Relaxed point defects in TlInSe2 (I4/mcm)

Each is one defect in a periodic cell, named by the atoms that it adds and removes. Nearby atoms may have rearranged, and its site needn't be the most stable one. Unless it was free, the lattice is the bulk crystal's, which may come from another functional.

One Se vacancy (In12Se23Tl12, charge +2), relaxed in r2SCAN+rVV10:
47
Lattice="8.0605 -8.0605 0 4.0302 -4.0302 10.2876 -4.0302 -12.0907 3.4292" pbc="T T T"
Tl 3.928 -12.062 1.733
Tl 8.184 -8.28 1.723
Tl 0.027 -8.076 1.735
In 4.078 -8.058 1.684
In -0.081 -4.084 1.699
Tl 3.798 -3.976 1.71
Se 5.497 -6.596 3.349
Se 2.463 -17.726 3.434
Se 1.425 -13.497 3.4
Se 6.687 -10.694 3.448
Se 1.404 -5.405 3.4
Se -1.41 -10.686 3.472
Se 2.709 -9.401 3.453
In 0.065 -12.079 5.123
In 8.156 -12.03 5.128
Tl 0.075 -8.108 5.144
Tl 4.083 -11.994 5.166
In 4.099 -7.968 5.156
In 3.362 -16.797 5.603
Se 6.745 -13.425 6.827
Se 1.502 -10.583 6.761
Se 5.473 -9.421 6.824
Se 5.479 -17.475 6.878
Se 2.674 -14.709 6.914
Se -1.31 -13.419 6.9
Se 9.522 -10.59 6.934
Se 2.649 -6.641 6.869
Tl 4.183 -20.015 8.544
Tl 0.158 -15.94 8.55
In 0.138 -11.904 8.512
Tl 4.118 -4.253 8.533
In 4.2 -15.995 8.646
Tl 8.165 -15.967 8.586
Tl 4.174 -12.043 8.562
In 8.084 -12.029 8.59
In 3.985 -8.134 8.562
Tl 7.852 -7.927 8.57
Se 2.701 -17.464 10.235
Se 1.411 -13.456 10.232
Se 9.469 -13.505 10.249
Se 6.678 -18.716 10.276
Se 6.631 -10.702 10.323
Se 2.582 -9.525 10.261
Se 5.385 -6.692 10.285
Se 5.504 -14.622 10.42
In 7.376 -20.833 11.541
In 4.019 -16.091 12.04

One Se vacancy (In12Se23Tl12, charge -2), relaxed in r2SCAN+rVV10:
47
Lattice="8.0605 -8.0605 0 4.0302 -4.0302 10.2876 -4.0302 -12.0907 3.4292" pbc="T T T"
In 4.001 -8.107 1.746
In 0.007 -3.95 1.685
Se 2.85 -17.311 3.404
Se 1.414 -13.469 3.386
Se -1.374 -10.703 3.44
Se 2.585 -9.521 3.432
Se 1.327 -5.452 3.382
Se 6.618 -10.749 3.463
Se 5.371 -6.689 3.483
In 4.495 -15.511 5.027
Tl 3.913 -19.764 5.128
Tl 0.332 -16.248 5.07
In -0.033 -12.171 5.141
In 8.004 -12.183 5.149
Tl -0.021 -8.175 5.136
Tl 4.011 -12.075 5.204
In 3.973 -8.114 5.174
Se 5.409 -17.563 6.833
Se -1.455 -13.552 6.82
Se 6.583 -13.585 6.845
Se 5.415 -9.505 6.833
Se 2.522 -14.779 6.938
Se 9.385 -10.796 6.884
Se 1.341 -10.734 6.858
Se 2.571 -6.736 6.875
In 3.976 -16.217 8.518
Tl 4.113 -20.102 8.572
Tl 7.908 -16.284 8.581
Tl 0.016 -16.065 8.572
Tl 3.81 -12.33 8.596
In -0.086 -12.164 8.592
In 7.931 -12.184 8.613
In 4.074 -8.064 8.566
Se 5.399 -14.766 10.247
Se 1.362 -13.582 10.185
Se 6.633 -18.781 10.265
Se 2.607 -17.58 10.296
Se 9.405 -13.53 10.32
Se 2.633 -9.454 10.269
Se 5.431 -6.631 10.273
Se 6.626 -10.72 10.365
Tl 4.401 -20.263 11.997
Tl 8.111 -16.221 12.001
In 3.993 -16.137 11.966
Tl -0.119 -15.843 12.029
Tl 3.936 -11.932 11.982
In 8.636 -19.723 12.129

One Se vacancy (In12Se23Tl12, charge +1, atomic moments summing to 0.6 μB), relaxed in r2SCAN+rVV10:
47
Lattice="8.0605 -8.0605 0 4.0302 -4.0302 10.2876 -4.0302 -12.0907 3.4292" pbc="T T T"
Tl 8.162 -8.242 1.721
Tl 0.036 -8.089 1.722
In 4.102 -8.031 1.709
In -0.083 -4.076 1.694
Tl 3.831 -4.016 1.71
Se 2.489 -17.674 3.425
Se 1.422 -13.51 3.392
Se 6.663 -10.7 3.43
Se 2.693 -9.412 3.431
Se 5.503 -6.591 3.414
Se 1.399 -5.429 3.368
Se -1.421 -10.698 3.472
In 0.062 -12.094 5.113
In 8.135 -12.062 5.112
Tl 0.067 -8.122 5.136
Tl 4.07 -11.991 5.159
In 4.077 -7.977 5.183
In 3.342 -16.854 5.671
Se 1.507 -10.58 6.722
Se 6.726 -13.444 6.849
Se 5.527 -17.473 6.938
Se 2.713 -14.673 6.935
Se -1.304 -13.422 6.894
Se 9.503 -10.613 6.876
Se 5.449 -9.47 6.856
Se 2.611 -6.66 6.922
Tl 4.189 -20.004 8.548
In 0.153 -11.887 8.492
Tl 4.076 -4.228 8.543
Tl 8.157 -15.962 8.58
Tl 0.2 -15.911 8.557
Tl 4.157 -12.055 8.568
In 8.087 -12.021 8.581
In 3.986 -8.151 8.576
Tl 7.882 -7.95 8.566
In 4.225 -15.971 8.653
Se 6.688 -18.671 10.205
Se 2.705 -17.451 10.233
Se 1.444 -13.413 10.203
Se 9.464 -13.491 10.256
Se 6.646 -10.697 10.328
Se 2.576 -9.53 10.276
Se 5.39 -6.694 10.282
Se 5.514 -14.612 10.445
In 7.334 -20.84 11.475
In 4.019 -16.093 12.041
Tl 7.958 -16.087 12.002

One Se vacancy (In12Se23Tl12, charge -1, atomic moments summing to 0.6 μB), relaxed in r2SCAN+rVV10:
47
Lattice="8.0605 -8.0605 0 4.0302 -4.0302 10.2876 -4.0302 -12.0907 3.4292" pbc="T T T"
Tl 4.048 -12.104 1.713
In 4.034 -8.074 1.731
Tl -0.046 -7.929 1.708
In 0.013 -3.954 1.696
Se 2.704 -17.454 3.412
Se 1.399 -13.472 3.389
Se 2.615 -9.492 3.427
Se 1.362 -5.432 3.39
Se -1.386 -10.707 3.454
Se 6.637 -10.723 3.465
Se 5.407 -6.658 3.465
In 4.321 -15.742 4.961
Tl 3.967 -19.88 5.139
Tl 0.185 -16.212 5.079
In 8.033 -12.156 5.149
Tl 0.051 -8.175 5.139
Tl 8.07 -8.069 5.139
In -0.022 -12.158 5.153
Tl 3.998 -12.059 5.19
In 4.008 -8.074 5.16
Se 5.444 -17.51 6.799
Se 6.608 -13.571 6.825
Se 5.412 -9.501 6.829
Se 2.578 -14.773 6.881
Se -1.431 -13.529 6.86
Se 9.405 -10.764 6.886
Se 1.373 -10.717 6.857
Se 2.6 -6.719 6.884
In 4.018 -16.18 8.518
Tl 7.968 -16.22 8.579
Tl 0.024 -16.068 8.572
Tl 3.857 -12.296 8.588
In 7.951 -12.156 8.587
In -0.055 -12.121 8.606
In 4.058 -8.092 8.58
Se 1.374 -13.533 10.24
Se 6.687 -18.751 10.323
Se 2.626 -17.553 10.265
Se 5.409 -14.736 10.266
Se 9.41 -13.52 10.29
Se 6.614 -10.734 10.344
Se 2.623 -9.46 10.309
Se 5.435 -6.641 10.265
Tl 4.28 -20.218 11.987
In 3.991 -16.122 11.971
Tl -0.097 -15.988 12.015
In 8.449 -19.876 12.183

One In vacancy (In11Se24Tl12, charge -3), relaxed in r2SCAN+rVV10:
47
Lattice="8.0605 -8.0605 0 4.0302 -4.0302 10.2876 -4.0302 -12.0907 3.4292" pbc="T T T"
Tl 4.227 -12.152 1.734
In 4.053 -8.063 1.722
In 0.103 -3.928 1.683
Tl -0.015 -7.891 1.786
Se 2.509 -17.658 3.277
Se 5.549 -14.581 3.347
Se 1.381 -13.46 3.361
Se -1.383 -10.737 3.41
Se 6.698 -10.684 3.412
Se 2.626 -9.498 3.366
Se 1.455 -5.396 3.366
Se 5.386 -6.665 3.507
Tl 0.512 -16.146 5.126
In 8.041 -12.17 5.093
In 3.928 -8.135 5.147
Tl 4.012 -19.556 5.17
Tl 4.008 -12.56 5.169
In -0.006 -12.128 5.155
Tl -0.54 -8.114 5.174
Se 9.418 -10.743 6.794
Se 5.398 -9.502 6.81
Se -1.394 -13.512 6.882
Se 6.651 -13.509 6.878
Se 1.377 -10.713 6.88
Se 2.595 -6.709 6.87
Se 2.542 -14.646 6.984
Se 5.596 -17.669 7.058
In 4.067 -16.124 8.391
Tl 4.068 -20.144 8.546
In 4.1 -8.039 8.542
Tl 8.02 -16.198 8.621
Tl 0.118 -15.988 8.577
Tl 3.858 -12.205 8.592
In -0.053 -12.066 8.633
In 8.047 -12.072 8.575
Tl 8.108 -8.147 8.554
Tl 3.948 -4.03 8.559
Se 2.659 -17.505 10.194
Se 5.42 -14.699 10.21
Se 5.492 -6.596 10.23
Se 9.482 -13.45 10.264
Se 6.679 -10.686 10.31
Se 2.724 -9.414 10.27
Se 6.679 -18.775 10.432
Se 1.354 -13.415 10.387
In 4.036 -16.099 11.898
In 8.063 -20.125 12.247

One interstitial Se atom (In12Se25Tl12, charge -2), loosely relaxed in r2SCAN+rVV10:
49
Lattice="8.0605 -8.0605 0 4.0302 -4.0302 10.2876 -4.0302 -12.0907 3.4292" pbc="T T T"
Tl 7.865 -7.869 1.562
In 3.989 -8.349 1.672
Tl 3.917 -4.338 1.67
In -0.037 -3.955 1.699
Tl -0.047 -8.124 1.802
Se 1.363 -13.566 3.242
Se 2.515 -17.459 3.389
Se 5.378 -14.733 3.436
Se 6.391 -10.779 3.422
Se 1.306 -5.507 3.389
Se 1.164 -1.772 3.376
Se -1.515 -10.711 3.452
Se 2.393 -9.721 3.502
Se 5.329 -6.656 3.482
In 0.615 -11.508 4.891
In 3.938 -16.11 5.133
In 8.126 -11.975 5.091
In 3.868 -8.163 5.063
Tl -0.104 -7.979 5.241
Tl 4.122 -12.139 5.267
Tl 7.829 -7.876 5.271
Se -0.509 -13.514 6.592
Se 5.351 -17.561 6.798
Se 6.663 -13.46 6.766
Se 5.374 -9.509 6.765
Se 2.613 -6.688 6.836
Se 2.66 -14.691 6.906
Se 9.44 -10.655 6.919
Se 1.61 -10.467 7.167
Tl 0.046 -16.157 8.528
In 8.043 -12.089 8.545
In 3.989 -8.15 8.519
Tl 3.971 -4.124 8.544
In 4.074 -16.112 8.568
Tl 8.132 -16.066 8.638
In 0.191 -12.009 8.627
Tl 7.975 -8.038 8.57
Tl 4.102 -12.079 8.684
Se 9.556 -13.582 10.019
Se 6.633 -18.825 10.23
Se 2.516 -17.414 10.233
Se 6.618 -10.714 10.225
Se 5.395 -6.698 10.154
Se 5.422 -14.74 10.323
Se 2.617 -9.481 10.304
Se 1.418 -13.517 10.363
In 8.02 -20.167 11.993
In 3.899 -16.113 12.006
Tl 7.874 -16.236 12.056

One interstitial Tl atom (In12Se24Tl13, charge +3), relaxed in r2SCAN+rVV10:
49
Lattice="8.0605 -8.0605 0 4.0302 -4.0302 10.2876 -4.0302 -12.0907 3.4292" pbc="T T T"
In 3.974 -8.119 1.735
In -0.335 -3.937 1.663
Tl 7.844 -8.078 1.786
Tl 2.916 -3.533 3.291
Se 2.817 -17.636 3.42
Se 5.519 -14.736 3.38
Se 1.356 -13.553 3.435
Se -1.396 -10.649 3.391
Se 2.534 -9.441 3.444
Se 5.404 -6.672 3.44
Se 1.01 -5.425 3.426
Se 6.507 -10.559 3.47
Tl 0.685 -16.451 4.688
Tl 3.945 -12.139 5.105
In 0.064 -11.988 5.079
In 4.273 -16.151 5.152
In 7.808 -11.978 5.232
Tl 0.045 -8.116 5.206
In 3.976 -8.086 5.15
Tl 7.913 -8.01 5.174
Se 2.728 -14.834 6.822
Se -1.628 -13.025 6.841
Se 1.474 -10.695 6.85
Se 9.424 -10.682 6.835
Se 5.536 -17.633 6.866
Se 6.553 -13.458 6.934
Se 5.364 -9.491 6.868
Se 2.699 -6.545 6.857
Tl 7.902 -8.158 8.399
In 4.208 -16.137 8.542
Tl 8.118 -16.005 8.536
Tl 4.043 -12.14 8.578
In 8.04 -12.044 8.592
In 0.047 -11.938 8.615
In 4.026 -8.048 8.589
Tl 4.045 -4.168 8.842
Tl 0.483 -16.317 9.025
Se 1.358 -13.557 10.196
Se 2.506 -9.446 10.195
Se 2.706 -17.528 10.258
Se 5.493 -14.729 10.313
Se 9.404 -13.513 10.274
Se 6.642 -18.738 10.355
Se 6.712 -10.591 10.363
Se 5.382 -6.691 10.396
Tl 3.981 -12.132 11.91
In 8.113 -20.141 11.963
Tl 7.973 -16.184 12.007
In 4.064 -16.072 12.017

One interstitial Tl atom (In12Se24Tl13, charge +1), relaxed in r2SCAN+rVV10:
49
Lattice="8.0605 -8.0605 0 4.0302 -4.0302 10.2876 -4.0302 -12.0907 3.4292" pbc="T T T"
In 4.007 -8.085 1.724
In -0.146 -4.016 1.733
Tl 7.891 -8.086 1.914
Se 2.772 -17.608 3.408
Se 5.424 -14.662 3.421
Se 1.443 -13.341 3.409
Se -1.408 -10.641 3.435
Se 2.58 -9.451 3.421
Se 5.455 -6.718 3.45
Se 1.195 -5.484 3.43
Tl 3.854 -4.057 3.37
Se 6.595 -10.648 3.48
Tl 0.296 -16.076 3.997
In 4.078 -16.085 5.134
Tl 3.962 -12.091 5.125
In -0.004 -12.014 5.148
In 3.966 -8.052 5.139
Tl -0.004 -8.032 5.129
In 7.947 -12.092 5.175
Tl 3.921 -3.932 6.22
Se 5.447 -17.518 6.833
Se 5.307 -9.518 6.84
Se 2.688 -14.693 6.858
Se 6.613 -13.539 6.881
Se -1.462 -13.362 6.862
Se 1.411 -10.644 6.864
Se 9.326 -10.647 6.893
Se 2.564 -6.708 6.891
Tl 7.715 -8.205 8.024
Tl 4.236 -20.034 8.453
Tl 4.03 -12.148 8.549
In 4.069 -16.102 8.559
Tl 8.034 -16.136 8.567
In 7.992 -12.139 8.598
In 0.019 -12.01 8.58
In 3.932 -8.129 8.599
Se 1.442 -13.427 10.249
Se 6.641 -18.757 10.335
Se 2.666 -17.494 10.275
Se 5.444 -14.68 10.272
Se 9.446 -13.496 10.277
Se 6.63 -10.712 10.322
Se 2.538 -9.499 10.312
Se 5.356 -6.717 10.309
In 8.106 -20.127 11.996
Tl 8.024 -16.099 11.963
In 4.024 -16.036 11.981
Tl 4.022 -12.042 11.969
Tl 0.139 -16.192 12.562

One interstitial In atom (In13Se24Tl12, charge +3), loosely relaxed in r2SCAN+rVV10:
49
Lattice="8.0605 -8.0605 0 4.0302 -4.0302 10.2876 -4.0302 -12.0907 3.4292" pbc="T T T"
In 3.958 -8.101 1.726
In -0.719 -4.01 1.717
Tl 7.96 -8.036 1.829
In 2.534 -3.425 2.146
Se 5.517 -14.612 3.342
Se 1.12 -5.271 3.305
Se 1.239 -13.479 3.411
Se -1.476 -10.603 3.437
Se 5.443 -6.704 3.434
Se 2.836 -17.535 3.531
Se 2.551 -9.415 3.48
Se 6.462 -10.532 3.569
Tl 3.99 -12.056 5.14
In 0.023 -11.916 5.099
Tl 1.042 -16.439 5.215
In 4.472 -16.089 5.162
In 7.944 -11.918 5.215
In 3.988 -8.054 5.187
Tl 0.135 -8.026 5.215
Se 2.787 -14.815 6.791
Se 6.636 -13.473 6.839
Se -1.501 -13.249 6.839
Se 5.556 -17.61 6.92
Se 9.465 -10.654 6.908
Se 1.442 -10.648 6.868
Se 5.429 -9.485 6.851
Se 2.653 -6.653 6.94
In 4.07 -16.259 8.595
Tl 8.024 -16.043 8.624
Tl 4.146 -12.222 8.581
In 8.032 -12.084 8.589
In 0.115 -11.992 8.635
In 3.941 -8.265 8.568
Tl 4.012 -20.109 8.719
Tl 0.052 -16.133 8.749
Tl 7.94 -8.095 8.679
Tl 3.912 -4.065 8.684
Se 2.427 -9.598 10.191
Se 6.602 -18.774 10.304
Se 2.523 -17.548 10.259
Se 5.348 -14.742 10.312
Se 1.342 -13.529 10.305
Se 9.403 -13.505 10.306
Se 6.655 -10.667 10.32
Se 5.108 -6.675 10.417
In 8.074 -20.058 11.993
In 3.847 -16.096 11.992
Tl 7.67 -16.117 12.039
Tl 3.955 -12.146 11.984

One interstitial In atom (In13Se24Tl12, charge +1), relaxed in r2SCAN+rVV10:
49
Lattice="8.0605 -8.0605 0 4.0302 -4.0302 10.2876 -4.0302 -12.0907 3.4292" pbc="T T T"
Tl 3.982 -12.048 1.717
In 3.933 -8.067 1.724
Tl -0.061 -8.01 1.719
In -0.125 -3.98 1.729
Tl 7.823 -8.012 1.87
Se 2.639 -17.529 3.401
Se 5.382 -14.649 3.434
Se 1.391 -13.376 3.398
Se 2.549 -9.457 3.433
Se 5.356 -6.645 3.443
Se 1.3 -5.408 3.407
In 3.947 -4.039 3.374
Se 6.592 -10.662 3.5
Se -1.445 -10.643 3.457
Tl 0.024 -16.062 4.019
In 3.996 -16.063 5.128
In -0.03 -12.038 5.144
Tl -0.041 -8.033 5.147
Tl 3.936 -12.073 5.155
In 7.97 -12.107 5.175
In 3.93 -8.055 5.155
Tl 3.934 -3.996 6.164
Se 5.393 -17.497 6.806
Se 5.321 -9.485 6.84
Se 2.598 -14.712 6.889
Se -1.436 -13.465 6.86
Se 6.593 -13.532 6.868
Se 9.358 -10.674 6.901
Se 1.362 -10.646 6.864
Se 2.536 -6.709 6.909
Tl 7.881 -8.134 7.978
Tl 4.199 -20.125 8.387
In 4.035 -16.117 8.571
Tl 8.003 -16.132 8.597
Tl 3.996 -12.114 8.576
In 7.958 -12.125 8.592
In -0.006 -12.043 8.576
In 3.948 -8.116 8.602
Se 6.623 -18.742 10.303
Se 2.62 -17.506 10.284
Se 5.4 -14.679 10.277
Se 9.392 -13.479 10.295
Se 1.395 -13.438 10.276
Se 6.563 -10.715 10.303
Se 2.541 -9.472 10.325
Se 5.318 -6.634 10.297
In 8.058 -20.103 12
In 3.976 -16.036 11.99
Tl 0.019 -16.091 12.526

One interstitial In atom (In13Se24Tl12, charge +2, atomic moments summing to 0.6 μB), relaxed in r2SCAN+rVV10:
49
Lattice="8.0605 -8.0605 0 4.0302 -4.0302 10.2876 -4.0302 -12.0907 3.4292" pbc="T T T"
In 3.919 -8.048 1.723
In -0.108 -3.978 1.724
Tl -0.054 -8.018 1.754
Tl 7.81 -8.018 1.896
Se 2.62 -17.545 3.395
Se 5.345 -14.642 3.44
Se 1.395 -13.384 3.381
Se 2.581 -9.476 3.439
Se 5.305 -6.569 3.448
Se 1.399 -5.346 3.415
In 3.961 -4.03 3.399
Se -1.475 -10.679 3.468
Se 6.577 -10.689 3.487
Tl 0.013 -16.051 4.041
In 3.978 -16.091 5.12
In -0.014 -12.057 5.137
Tl -0.059 -8.036 5.124
Tl 3.964 -12.07 5.174
In 7.996 -12.077 5.175
In 3.917 -8.041 5.161
Tl 3.939 -4.016 6.196
Se 5.401 -17.474 6.814
Se -1.389 -13.545 6.85
Se 5.369 -9.445 6.824
Se 2.509 -14.772 6.878
Se 6.632 -13.536 6.851
Se 1.334 -10.632 6.857
Se 9.366 -10.639 6.903
Se 2.518 -6.709 6.916
Tl 7.883 -8.121 8.008
Tl 4.194 -20.132 8.374
Tl 3.99 -12.103 8.542
In 4.015 -16.128 8.574
Tl 8.012 -16.126 8.619
In 0.004 -12.068 8.572
In 7.972 -12.116 8.586
In 3.965 -8.103 8.595
Se 6.592 -18.776 10.277
Se 2.616 -17.538 10.283
Se 5.354 -14.656 10.267
Se 1.406 -13.435 10.291
Se 9.417 -13.441 10.31
Se 6.552 -10.715 10.286
Se 2.589 -9.492 10.323
Se 5.321 -6.612 10.294
In 8.04 -20.103 11.996
Tl 7.996 -16.089 11.969
In 3.962 -16.045 11.985
Tl 0.024 -16.085 12.534

Se in place of one Tl atom (In12Se25Tl11, charge +1), loosely relaxed in r2SCAN+rVV10:
48
Lattice="8.0605 -8.0605 0 4.0302 -4.0302 10.2876 -4.0302 -12.0907 3.4292" pbc="T T T"
In 4.131 -8.204 1.593
In 0.001 -3.986 1.598
Se 8.071 -8.121 3.04
Se 2.595 -17.53 3.34
Se -1.403 -10.575 3.326
Se 6.822 -10.467 3.336
Se 2.644 -9.456 3.33
Se 5.66 -6.873 3.306
Se 1.357 -5.406 3.312
Se 5.454 -14.764 3.365
Se 1.325 -13.446 3.368
In 4.024 -16.18 5.028
Tl 3.931 -12.153 5.004
In -0.086 -11.997 5.026
Tl 0.095 -8.008 4.978
In 8.154 -12.014 5.083
In 4.095 -8.16 5.068
Tl 0.038 -16.098 5.488
Se 5.296 -17.761 6.723
Se 6.652 -13.433 6.681
Se -1.607 -13.318 6.749
Se 1.408 -10.706 6.741
Se 2.716 -6.682 6.731
Se 2.708 -14.756 6.787
Se 5.365 -9.592 6.823
Se 9.57 -10.751 6.859
Tl 8.079 -16.073 8.362
In 4.003 -16.239 8.508
Tl 4.035 -12.137 8.474
In 8.045 -12.135 8.484
In -0.055 -11.952 8.493
In 4.067 -8.055 8.501
Tl -0.006 -16.106 8.856
Tl 7.998 -8.066 9.093
Tl 4.036 -20.14 9.47
Se 5.463 -14.789 10.146
Se 9.44 -13.636 10.115
Se 1.312 -13.467 10.113
Se 2.609 -9.423 10.206
Se 5.45 -6.628 10.235
Se 6.739 -18.605 10.279
Se 2.508 -17.438 10.264
Se 6.726 -10.753 10.286
Tl 3.991 -12.061 11.832
In 8.047 -20.175 11.929
Tl 8.074 -16.164 11.896
In 4.004 -16.04 11.917
Tl 0.016 -16.125 12.46

Se in place of one In atom (In11Se25Tl12, charge +1), relaxed in r2SCAN+rVV10:
48
Lattice="8.0605 -8.0605 0 4.0302 -4.0302 10.2876 -4.0302 -12.0907 3.4292" pbc="T T T"
Tl 3.958 -4.046 1.65
In 4.063 -8.064 1.747
Tl 8.089 -8.106 1.695
In -0.022 -4.032 1.74
Tl 0.061 -8.006 1.751
Se 1.389 -13.451 3.347
Se 5.355 -14.594 3.37
Se -1.428 -10.661 3.449
Se 2.637 -9.467 3.446
Se 1.411 -5.431 3.434
Se 6.664 -10.726 3.498
Se 5.445 -6.652 3.464
Se 2.75 -17.356 3.552
Se 4.181 -16.088 5.127
In 0.01 -12.092 5.103
Tl 8.025 -8.148 5.112
Tl 4.007 -4.044 5.106
In 8.085 -12.127 5.189
Tl 4.023 -12.006 5.167
Tl 0.047 -8.124 5.172
In 4.039 -8.046 5.166
Se 2.715 -14.852 6.749
Se -1.386 -13.529 6.793
Se 1.395 -10.695 6.843
Se 5.454 -17.678 6.907
Se 6.66 -13.533 6.87
Se 9.488 -10.705 6.91
Se 5.436 -9.463 6.871
Se 2.63 -6.681 6.906
In -0.049 -12.085 8.52
Tl 4.024 -4.064 8.534
In 4.096 -16.232 8.582
Tl 8.104 -16.106 8.615
Tl 4.051 -12.114 8.59
In 8.043 -12.106 8.585
In 4.023 -8.105 8.604
Se 1.389 -13.489 10.21
Se 6.629 -18.765 10.254
Se 2.598 -17.523 10.284
Se 5.399 -14.7 10.252
Se 9.481 -13.469 10.292
Se 6.674 -10.704 10.326
Se 2.632 -9.512 10.325
Se 5.41 -6.661 10.305
In 8.105 -20.101 11.915
Tl 3.988 -20.043 11.953
In 3.975 -16.059 11.983
Tl 7.97 -16.084 11.972

Tl in place of one Se atom (In12Se23Tl13, charge +1), relaxed in r2SCAN+rVV10:
48
Lattice="8.0605 -8.0605 0 4.0302 -4.0302 10.2876 -4.0302 -12.0907 3.4292" pbc="T T T"
Tl 3.749 -4.068 1.547
Tl 8.062 -8.292 1.571
In 4.017 -8.108 1.69
In -0.075 -4.065 1.687
Se 5.429 -6.632 3.338
Se 1.419 -13.493 3.385
Se -1.409 -10.709 3.431
Se 1.317 -5.441 3.43
Se 6.598 -10.802 3.469
Se 2.636 -9.438 3.469
Tl 5.797 -14.266 4.114
In -0.014 -12.144 5.118
In 8.176 -11.984 5.211
Tl 0.19 -8.216 5.22
In 4.052 -7.971 5.159
Tl 3.89 -11.799 5.286
In 3.248 -16.848 5.445
Se 5.393 -17.469 6.745
Se 2.616 -14.761 6.817
Se -1.413 -13.515 6.829
Se 1.361 -10.676 6.813
Se 5.462 -9.408 6.802
Se 9.553 -10.565 6.884
Se 2.621 -6.641 6.867
Se 6.784 -13.38 6.968
Tl 4.117 -20.005 8.426
Tl 0.128 -16.005 8.442
In 4.013 -8.096 8.548
In 4.138 -16.028 8.565
Tl 8.055 -16.039 8.602
In -0.038 -12.089 8.579
Tl 4.089 -12.147 8.614
In 8.184 -11.936 8.638
Se 6.627 -18.712 10.206
Se 2.686 -17.489 10.196
Se 1.429 -13.51 10.152
Se 2.59 -9.51 10.238
Se 9.464 -13.523 10.3
Se 5.38 -6.683 10.295
Se 5.471 -14.656 10.35
Se 6.602 -10.712 10.352
Tl 0.072 -16.004 11.842
Tl 4.172 -20.048 11.879
Tl 7.932 -16.216 11.978
In 4.011 -16.123 11.988
Tl 3.931 -12.138 12
In 8.367 -19.893 12.085
Se 6.581 -21.629 13.446

Tl in place of one Se atom (In12Se23Tl13, charge +3), relaxed in r2SCAN+rVV10:
48
Lattice="8.0605 -8.0605 0 4.0302 -4.0302 10.2876 -4.0302 -12.0907 3.4292" pbc="T T T"
In -0.06 -3.971 1.648
Tl 8.187 -8.223 1.661
In 4.075 -8.1 1.675
Tl 3.753 -4.032 1.661
Se 5.465 -6.616 3.342
Se 2.448 -17.709 3.43
Se 1.415 -13.576 3.404
Se 6.626 -10.688 3.426
Se 2.687 -9.433 3.448
Se 1.24 -5.41 3.425
Se -1.394 -10.728 3.47
Tl 6.119 -14.249 3.632
In 0.043 -12.161 5.122
Tl 3.935 -11.957 5.178
In 8.174 -11.861 5.161
Tl 0.164 -8.286 5.219
In 4.076 -7.98 5.153
In 3.298 -16.794 5.626
Se 6.739 -13.386 6.775
Se 1.49 -10.645 6.755
Se 5.442 -9.446 6.814
Se 5.445 -17.45 6.864
Se 2.632 -14.693 6.927
Se -1.358 -13.443 6.909
Se 2.627 -6.652 6.86
Se 9.541 -10.568 6.979
Tl 4.147 -19.96 8.505
Tl 0.123 -15.947 8.509
In 0.103 -11.942 8.517
In 3.974 -8.136 8.549
Tl 7.847 -7.989 8.506
Tl 4.117 -4.234 8.477
In 4.164 -15.983 8.647
Tl 8.161 -15.973 8.594
Tl 4.203 -12.042 8.553
In 8.1 -12.047 8.595
Se 2.677 -17.484 10.215
Se 1.399 -13.467 10.238
Se 9.473 -13.533 10.238
Se 5.409 -6.667 10.232
Se 6.68 -18.702 10.271
Se 6.619 -10.737 10.323
Se 2.575 -9.502 10.294
Se 5.495 -14.656 10.44
In 7.429 -20.76 11.595
In 4.013 -16.171 12.04
Tl 7.912 -16.123 11.998
Tl 4.118 -12.269 11.981

Tl in place of one Se atom (In12Se23Tl13, charge -1), relaxed in r2SCAN+rVV10:
48
Lattice="8.0605 -8.0605 0 4.0302 -4.0302 10.2876 -4.0302 -12.0907 3.4292" pbc="T T T"
In 4.041 -8.024 1.723
In 0.023 -3.899 1.678
Se 2.611 -17.566 3.372
Se 1.444 -13.467 3.399
Se -1.383 -10.705 3.427
Se 6.714 -10.568 3.446
Se 2.592 -9.445 3.413
Se 1.395 -5.368 3.371
Tl 5.907 -14.089 3.484
Se 5.407 -6.626 3.454
Tl 0.176 -16.168 5.11
In 4.189 -15.93 5.061
In -0.033 -12.168 5.128
In 8.072 -12.065 5.142
In 3.996 -8.012 5.146
Tl 3.972 -19.953 5.177
Tl 3.95 -11.872 5.197
Tl 0.008 -8.207 5.158
Se -1.442 -13.539 6.82
Se 6.641 -13.504 6.832
Se 1.34 -10.703 6.837
Se 5.389 -9.465 6.806
Se 5.415 -17.622 6.9
Se 2.53 -14.796 6.939
Se 9.436 -10.725 6.915
Se 2.532 -6.715 6.859
In 3.977 -16.219 8.544
Tl 3.878 -12.297 8.536
Tl 7.915 -16.231 8.57
Tl 0.006 -16.077 8.615
In -0.082 -12.132 8.578
In 7.977 -12.126 8.601
In 4.02 -8.063 8.553
Tl 4.089 -20.126 8.651
Se 1.38 -13.599 10.136
Se 5.441 -6.617 10.218
Se 6.649 -18.799 10.305
Se 2.603 -17.583 10.305
Se 5.389 -14.748 10.266
Se 9.4 -13.522 10.314
Se 6.601 -10.709 10.342
Se 2.629 -9.421 10.289
Tl 8.034 -16.014 11.919
Tl 4.005 -12.052 11.904
Tl 4.24 -20.242 12.038
In 4 -16.163 11.983
Tl -0.072 -16.021 12.035
In 8.366 -20.074 12.093
